Relaxed structures from a DFT study of HMe-amd adsorbed on Si-terminated MnP-type RhSi(011) (axes b < a < c)

They can include metastable forms and reference structures, such as a clean host or a free molecule. Learned potentials proposed many of the starting structures, and made any amorphous part.

A slab (C4H10N2Rh48Si48), relaxed in rev-vdW-DF2 with the first 48 atoms held:
112
Lattice="13.2151 0 0 -5.5688 11.9845 0 0 0 25" pbc="T T F"
Si 12.645 1.027 6
Si 5.431 1.414 6
Si 7.949 4.023 6
Si 0.735 4.41 6
Si 3.253 7.019 6
Si 9.255 7.406 6
Si -1.443 10.016 6
Si 4.559 10.403 6
Rh 10.353 0.718 6.726
Rh 1.421 2.201 6.726
Rh 5.657 3.714 6.726
Rh 9.94 5.197 6.726
Rh 0.961 6.71 6.726
Rh 5.244 8.194 6.726
Rh -3.735 9.707 6.726
Rh 0.548 11.19 6.726
Rh 3.475 0.243 6.992
Rh 7.711 1.756 6.992
Rh -1.221 3.239 6.992
Rh 3.015 4.752 6.992
Rh 7.298 6.235 6.992
Rh -1.681 7.748 6.992
Rh 2.602 9.231 6.992
Rh 6.838 10.744 6.992
Si 3.701 2.543 7.718
Si 9.702 2.93 7.718
Si -0.995 5.539 7.718
Si 5.006 5.926 7.718
Si 7.524 8.535 7.718
Si 0.31 8.922 7.718
Si 2.828 11.531 7.718
Si -4.386 11.918 7.718
Si 0.161 2.173 8.795
Si 6.162 2.559 8.795
Si 8.68 5.169 8.795
Si 1.466 5.556 8.795
Si 3.984 8.165 8.795
Si -3.23 8.552 8.795
Si -0.712 11.161 8.795
Si 5.289 11.548 8.795
Rh 6.848 0.35 9.521
Rh 11.084 1.863 9.521
Rh 2.152 3.346 9.521
Rh 6.388 4.859 9.521
Rh -2.544 6.343 9.521
Rh 1.692 7.856 9.521
Rh 5.975 9.339 9.521
Rh -3.004 10.852 9.521
Rh 4.223 1.398 9.732
Rh 8.441 2.923 9.732
Rh -0.473 4.392 9.733
Rh 3.743 5.918 9.725
Rh 8.049 7.388 9.724
Rh -0.951 8.912 9.732
Rh 3.351 10.384 9.732
Rh 7.569 11.908 9.734
Si 9.125 0.712 10.473
Si 1.93 1.085 10.488
Si 4.433 3.715 10.477
Si 10.446 4.081 10.481
Si -0.271 6.701 10.482
Si 5.763 7.07 10.467
Si 8.251 9.697 10.485
Si 1.057 10.07 10.478
Si 5.611 0.46 11.659
Si 11.714 0.794 11.664
Si 0.925 3.462 11.668
Si 6.975 3.82 11.692
Si 9.432 6.462 11.663
Si 2.307 6.776 11.66
Si 4.749 9.451 11.669
Si -2.384 9.788 11.666
Rh 3.023 4.565 12.245
Rh 7.138 6.168 12.243
Rh 3.314 0.174 12.271
Rh 7.698 1.587 12.259
Rh -1.381 3.17 12.261
Rh -1.683 7.575 12.268
Rh 2.445 9.151 12.257
Rh 6.834 10.567 12.271
Rh 0.718 1.176 12.509
Rh 5.016 2.633 12.477
Rh 9.226 4.166 12.504
Rh 0.318 5.636 12.503
Rh 4.527 7.14 12.455
Rh 8.84 8.64 12.504
Rh -0.155 10.155 12.5
Rh 4.14 11.632 12.494
Si 9.937 1.955 13.016
Si -1.991 5.343 13.04
Si 0.546 7.942 13.04
Si 6.53 8.315 13.043
Si -4.153 10.943 13.045
Si 1.841 11.332 13.025
Si 2.718 2.359 13.067
Si 5.227 4.949 13.23
H 6.642 2.99 14.38
H 3.995 6.614 14.895
N 5.306 4.993 15.098
H 7.818 1.439 15.444
N 6.689 3.159 15.405
C 4.527 6.082 15.7
C 5.985 4.175 15.902
C 7.425 2.165 16.168
H 5.173 6.811 16.213
H 3.77 5.695 16.399
H 8.277 2.611 16.703
H 6.779 1.63 16.88
C 5.973 4.399 17.384
H 6.294 5.426 17.613
H 4.953 4.282 17.779
H 6.632 3.703 17.908

A slab (C4H10N2Rh48Si48), relaxed in rev-vdW-DF2 with the first 48 atoms held:
112
Lattice="13.2151 0 0 -5.5688 11.9845 0 0 0 25" pbc="T T F"
Si 12.645 1.027 6
Si 5.431 1.414 6
Si 7.949 4.023 6
Si 0.735 4.41 6
Si 3.253 7.019 6
Si 9.255 7.406 6
Si -1.443 10.016 6
Si 4.559 10.403 6
Rh 10.353 0.718 6.726
Rh 1.421 2.201 6.726
Rh 5.657 3.714 6.726
Rh 9.94 5.197 6.726
Rh 0.961 6.71 6.726
Rh 5.244 8.194 6.726
Rh -3.735 9.707 6.726
Rh 0.548 11.19 6.726
Rh 3.475 0.243 6.992
Rh 7.711 1.756 6.992
Rh -1.221 3.239 6.992
Rh 3.015 4.752 6.992
Rh 7.298 6.235 6.992
Rh -1.681 7.748 6.992
Rh 2.602 9.231 6.992
Rh 6.838 10.744 6.992
Si 3.701 2.543 7.718
Si 9.702 2.93 7.718
Si -0.995 5.539 7.718
Si 5.006 5.926 7.718
Si 7.524 8.535 7.718
Si 0.31 8.922 7.718
Si 2.828 11.531 7.718
Si -4.386 11.918 7.718
Si 0.161 2.173 8.795
Si 6.162 2.559 8.795
Si 8.68 5.169 8.795
Si 1.466 5.556 8.795
Si 3.984 8.165 8.795
Si -3.23 8.552 8.795
Si -0.712 11.161 8.795
Si 5.289 11.548 8.795
Rh 6.848 0.35 9.521
Rh 11.084 1.863 9.521
Rh 2.152 3.346 9.521
Rh 6.388 4.859 9.521
Rh -2.544 6.343 9.521
Rh 1.692 7.856 9.521
Rh 5.975 9.339 9.521
Rh -3.004 10.852 9.521
Rh 4.224 1.396 9.729
Rh 8.441 2.924 9.732
Rh -0.473 4.393 9.734
Rh 3.744 5.917 9.726
Rh 8.049 7.388 9.721
Rh -0.95 8.912 9.732
Rh 3.351 10.384 9.734
Rh 7.569 11.908 9.734
Si 9.122 0.713 10.48
Si 1.929 1.086 10.485
Si 4.435 3.713 10.473
Si 10.448 4.08 10.479
Si -0.271 6.702 10.482
Si 5.761 7.071 10.466
Si 8.25 9.695 10.485
Si 1.058 10.071 10.482
Si 5.615 0.46 11.66
Si 11.71 0.794 11.666
Si 0.922 3.465 11.669
Si 6.974 3.814 11.694
Si 9.435 6.463 11.659
Si 2.307 6.784 11.658
Si 4.749 9.452 11.672
Si -2.383 9.787 11.666
Rh 3.017 4.573 12.248
Rh 7.139 6.17 12.233
Rh 3.312 0.171 12.264
Rh 7.705 1.59 12.264
Rh -1.381 3.169 12.265
Rh -1.682 7.576 12.269
Rh 2.446 9.156 12.267
Rh 6.833 10.565 12.271
Rh 0.717 1.175 12.505
Rh 5.009 2.629 12.463
Rh 9.228 4.167 12.496
Rh 0.32 5.639 12.512
Rh 4.529 7.143 12.458
Rh 8.838 8.637 12.505
Rh -0.154 10.16 12.504
Rh 4.141 11.633 12.499
Si 9.934 1.956 13.031
Si -1.99 5.343 13.04
Si 0.545 7.949 13.037
Si -4.153 10.941 13.043
Si 1.842 11.339 13.038
Si 2.718 2.356 13.055
Si 6.527 8.312 13.053
Si 5.24 4.945 13.206
H 3.076 5.421 14.484
H 7.265 3.902 14.758
N 5.428 4.86 15.058
N 3.274 5.582 15.495
C 6.733 4.418 15.568
H 1.292 6.125 15.624
C 4.5 5.276 15.922
H 7.352 5.271 15.887
C 2.167 6.087 16.287
H 6.615 3.709 16.401
H 2.36 7.104 16.661
H 1.928 5.423 17.132
C 4.82 5.407 17.379
H 5.795 5.894 17.514
H 4.881 4.413 17.849
H 4.059 5.989 17.907

A slab (C4H10N2Rh48Si48), relaxed in rev-vdW-DF2 with the first 48 atoms held:
112
Lattice="13.2151 0 0 -5.5688 11.9845 0 0 0 25" pbc="T T F"
Si 12.645 1.027 6
Si 5.431 1.414 6
Si 7.949 4.023 6
Si 0.735 4.41 6
Si 3.253 7.019 6
Si 9.255 7.406 6
Si -1.443 10.016 6
Si 4.559 10.403 6
Rh 10.353 0.718 6.726
Rh 1.421 2.201 6.726
Rh 5.657 3.714 6.726
Rh 9.94 5.197 6.726
Rh 0.961 6.71 6.726
Rh 5.244 8.194 6.726
Rh -3.735 9.707 6.726
Rh 0.548 11.19 6.726
Rh 3.475 0.243 6.992
Rh 7.711 1.756 6.992
Rh -1.221 3.239 6.992
Rh 3.015 4.752 6.992
Rh 7.298 6.235 6.992
Rh -1.681 7.748 6.992
Rh 2.602 9.231 6.992
Rh 6.838 10.744 6.992
Si 3.701 2.543 7.718
Si 9.702 2.93 7.718
Si -0.995 5.539 7.718
Si 5.006 5.926 7.718
Si 7.524 8.535 7.718
Si 0.31 8.922 7.718
Si 2.828 11.531 7.718
Si -4.386 11.918 7.718
Si 0.161 2.173 8.795
Si 6.162 2.559 8.795
Si 8.68 5.169 8.795
Si 1.466 5.556 8.795
Si 3.984 8.165 8.795
Si -3.23 8.552 8.795
Si -0.712 11.161 8.795
Si 5.289 11.548 8.795
Rh 6.848 0.35 9.521
Rh 11.084 1.863 9.521
Rh 2.152 3.346 9.521
Rh 6.388 4.859 9.521
Rh -2.544 6.343 9.521
Rh 1.692 7.856 9.521
Rh 5.975 9.339 9.521
Rh -3.004 10.852 9.521
Rh 4.226 1.393 9.727
Rh 8.441 2.92 9.733
Rh -0.472 4.398 9.737
Rh 3.742 5.917 9.734
Rh 8.048 7.388 9.732
Rh 3.367 10.389 9.695
Rh 7.568 11.91 9.733
Rh -0.938 8.947 9.771
Si 1.098 10.082 10.433
Si 9.12 0.706 10.483
Si 1.93 1.087 10.475
Si 4.426 3.703 10.479
Si 10.449 4.078 10.486
Si -0.27 6.704 10.506
Si 5.753 7.071 10.474
Si 8.241 9.695 10.478
Si 4.736 9.44 11.649
Si 5.639 0.416 11.691
Si 11.692 0.795 11.673
Si 0.911 3.467 11.669
Si 7.01 3.767 11.664
Si 9.438 6.441 11.672
Si 2.281 6.79 11.7
Si -2.434 9.742 11.665
Rh 2.438 9.149 12.138
Rh 3.306 0.153 12.236
Rh 7.701 1.554 12.249
Rh -1.388 3.162 12.265
Rh 3.01 4.573 12.264
Rh 7.132 6.147 12.254
Rh -1.702 7.533 12.278
Rh 6.821 10.563 12.256
Rh -0.236 10.057 12.434
Rh 0.71 1.165 12.494
Rh 5.011 2.618 12.491
Rh 9.227 4.147 12.498
Rh 0.32 5.643 12.527
Rh 4.528 7.144 12.488
Rh 8.811 8.617 12.504
Rh 4.127 11.603 12.485
Si 2.713 2.334 13.019
Si 5.24 4.929 13.033
Si 6.511 8.324 13.039
Si -4.177 10.936 13.027
Si 9.911 1.923 13.054
Si -1.998 5.332 13.076
Si 0.549 7.965 13.169
Si 1.849 11.261 13.189
C 0.066 10.159 14.593
N 1.174 11.024 14.786
N 0.556 8.621 14.963
H -1.491 11.507 15.106
H -2.003 9.811 15.152
H 1.533 8.745 15.262
C -1.174 10.492 15.387
H -1.223 7.687 15.607
H 7.949 0.286 15.929
C -0.199 7.844 15.97
H 0.28 6.86 16.079
C 1.46 11.682 16.051
H 6.222 0.388 16.355
H -0.995 10.475 16.479
H -0.216 8.358 16.94
H 1.625 10.957 16.869

A slab (C4H10N2Rh48Si48), relaxed in rev-vdW-DF2 with the first 48 atoms held:
112
Lattice="13.2151 0 0 -5.5688 11.9845 0 0 0 25" pbc="T T F"
Si 12.645 1.027 6
Si 5.431 1.414 6
Si 7.949 4.023 6
Si 0.735 4.41 6
Si 3.253 7.019 6
Si 9.255 7.406 6
Si -1.443 10.016 6
Si 4.559 10.403 6
Rh 10.353 0.718 6.726
Rh 1.421 2.201 6.726
Rh 5.657 3.714 6.726
Rh 9.94 5.197 6.726
Rh 0.961 6.71 6.726
Rh 5.244 8.194 6.726
Rh -3.735 9.707 6.726
Rh 0.548 11.19 6.726
Rh 3.475 0.243 6.992
Rh 7.711 1.756 6.992
Rh -1.221 3.239 6.992
Rh 3.015 4.752 6.992
Rh 7.298 6.235 6.992
Rh -1.681 7.748 6.992
Rh 2.602 9.231 6.992
Rh 6.838 10.744 6.992
Si 3.701 2.543 7.718
Si 9.702 2.93 7.718
Si -0.995 5.539 7.718
Si 5.006 5.926 7.718
Si 7.524 8.535 7.718
Si 0.31 8.922 7.718
Si 2.828 11.531 7.718
Si -4.386 11.918 7.718
Si 0.161 2.173 8.795
Si 6.162 2.559 8.795
Si 8.68 5.169 8.795
Si 1.466 5.556 8.795
Si 3.984 8.165 8.795
Si -3.23 8.552 8.795
Si -0.712 11.161 8.795
Si 5.289 11.548 8.795
Rh 6.848 0.35 9.521
Rh 11.084 1.863 9.521
Rh 2.152 3.346 9.521
Rh 6.388 4.859 9.521
Rh -2.544 6.343 9.521
Rh 1.692 7.856 9.521
Rh 5.975 9.339 9.521
Rh -3.004 10.852 9.521
Rh 4.225 1.395 9.721
Rh 8.441 2.92 9.732
Rh -0.472 4.392 9.734
Rh 3.746 5.916 9.734
Rh 8.047 7.388 9.729
Rh -0.951 8.916 9.732
Rh 3.35 10.385 9.734
Rh 7.568 11.91 9.725
Si 9.121 0.71 10.482
Si 1.937 1.079 10.467
Si 4.426 3.703 10.485
Si 10.449 4.078 10.483
Si -0.27 6.705 10.48
Si 5.752 7.078 10.484
Si 8.26 9.705 10.472
Si 1.057 10.072 10.479
Si 5.611 0.47 11.66
Si 11.699 0.792 11.658
Si 0.925 3.459 11.672
Si 7.009 3.793 11.666
Si 9.438 6.452 11.66
Si 2.318 6.787 11.666
Si 4.744 9.457 11.669
Si -2.42 9.806 11.695
Rh 3.314 0.177 12.235
Rh 6.839 10.565 12.242
Rh 7.71 1.583 12.269
Rh -1.378 3.163 12.267
Rh 3.01 4.572 12.271
Rh 7.136 6.162 12.263
Rh -1.688 7.582 12.263
Rh 2.442 9.161 12.266
Rh 0.705 1.151 12.46
Rh 5.015 2.644 12.504
Rh 9.238 4.166 12.504
Rh 0.317 5.64 12.498
Rh 4.54 7.166 12.504
Rh 8.832 8.621 12.463
Rh -0.164 10.158 12.496
Rh 4.142 11.631 12.512
Si 9.937 1.955 13.041
Si 5.238 4.948 13.043
Si -1.982 5.347 13.038
Si 0.542 7.947 13.031
Si 1.832 11.335 13.039
Si 2.703 2.32 13.053
Si 6.541 8.347 13.051
Si -4.155 10.94 13.21
H 6.873 11.339 14.469
H -2.045 10.104 14.734
N -3.984 10.822 15.064
N 7.034 11.406 15.498
C -2.663 10.436 15.578
H 5.015 11.796 15.608
C -4.957 11.108 15.932
H -2.15 11.289 16.051
H -2.74 9.603 16.293
C 5.864 11.714 16.301
H 11.539 0.69 16.829
H 5.638 10.918 17.027
C -4.686 11.094 17.405
H -3.771 11.658 17.632
H -4.528 10.061 17.753
H 7.7 11.526 17.972

A slab (C4H10N2Rh48Si48), relaxed in rev-vdW-DF2 with the first 48 atoms held:
112
Lattice="13.2151 0 0 -5.5688 11.9845 0 0 0 25" pbc="T T F"
Si 12.645 1.027 6
Si 5.431 1.414 6
Si 7.949 4.023 6
Si 0.735 4.41 6
Si 3.253 7.019 6
Si 9.255 7.406 6
Si -1.443 10.016 6
Si 4.559 10.403 6
Rh 10.353 0.718 6.726
Rh 1.421 2.201 6.726
Rh 5.657 3.714 6.726
Rh 9.94 5.197 6.726
Rh 0.961 6.71 6.726
Rh 5.244 8.194 6.726
Rh -3.735 9.707 6.726
Rh 0.548 11.19 6.726
Rh 3.475 0.243 6.992
Rh 7.711 1.756 6.992
Rh -1.221 3.239 6.992
Rh 3.015 4.752 6.992
Rh 7.298 6.235 6.992
Rh -1.681 7.748 6.992
Rh 2.602 9.231 6.992
Rh 6.838 10.744 6.992
Si 3.701 2.543 7.718
Si 9.702 2.93 7.718
Si -0.995 5.539 7.718
Si 5.006 5.926 7.718
Si 7.524 8.535 7.718
Si 0.31 8.922 7.718
Si 2.828 11.531 7.718
Si -4.386 11.918 7.718
Si 0.161 2.173 8.795
Si 6.162 2.559 8.795
Si 8.68 5.169 8.795
Si 1.466 5.556 8.795
Si 3.984 8.165 8.795
Si -3.23 8.552 8.795
Si -0.712 11.161 8.795
Si 5.289 11.548 8.795
Rh 6.848 0.35 9.521
Rh 11.084 1.863 9.521
Rh 2.152 3.346 9.521
Rh 6.388 4.859 9.521
Rh -2.544 6.343 9.521
Rh 1.692 7.856 9.521
Rh 5.975 9.339 9.521
Rh -3.004 10.852 9.521
Rh 4.224 1.396 9.734
Rh 8.442 2.92 9.734
Rh -0.472 4.392 9.729
Rh 3.745 5.92 9.732
Rh 8.046 7.389 9.734
Rh -0.952 8.914 9.725
Rh 3.352 10.384 9.721
Rh 7.569 11.908 9.732
Si 9.122 0.707 10.485
Si 1.93 1.082 10.483
Si 4.426 3.709 10.48
Si 10.448 4.082 10.484
Si -0.259 6.709 10.472
Si 5.753 7.076 10.479
Si 8.248 9.698 10.482
Si 1.065 10.067 10.467
Si 5.621 0.463 11.672
Si 11.704 0.797 11.666
Si 0.919 3.456 11.66
Si 7.014 3.791 11.666
Si 9.44 6.461 11.669
Si 2.276 6.811 11.695
Si 4.738 9.458 11.66
Si -2.389 9.78 11.658
Rh -1.68 7.569 12.242
Rh 2.442 9.166 12.235
Rh 3.318 0.168 12.266
Rh 7.706 1.576 12.271
Rh -1.384 3.166 12.263
Rh 3.008 4.586 12.264
Rh 7.138 6.165 12.266
Rh 6.837 10.572 12.269
Rh 0.719 1.171 12.504
Rh 5.013 2.644 12.499
Rh 9.236 4.17 12.504
Rh 0.313 5.626 12.463
Rh 4.532 7.163 12.496
Rh 8.838 8.635 12.512
Rh -0.168 10.139 12.459
Rh 4.142 11.633 12.504
Si 9.934 1.952 13.043
Si 2.714 2.351 13.038
Si 5.238 4.952 13.031
Si 6.528 8.339 13.039
Si -4.151 10.944 13.04
Si -1.978 5.351 13.051
Si 1.83 11.309 13.053
Si 0.54 7.944 13.209
H -1.647 8.351 14.468
H 2.63 7.059 14.743
N 0.712 7.837 15.063
N -1.481 8.436 15.495
C 2.033 7.448 15.578
H -3.501 8.818 15.61
C -0.256 8.143 15.93
H 2.571 8.312 15.999
H 1.948 6.655 16.335
C -2.647 8.761 16.298
H -2.542 9.737 16.797
H -2.861 7.985 17.048
C 0.017 8.157 17.403
H 0.967 8.664 17.614
H 0.102 7.126 17.783
H -0.782 8.661 17.954
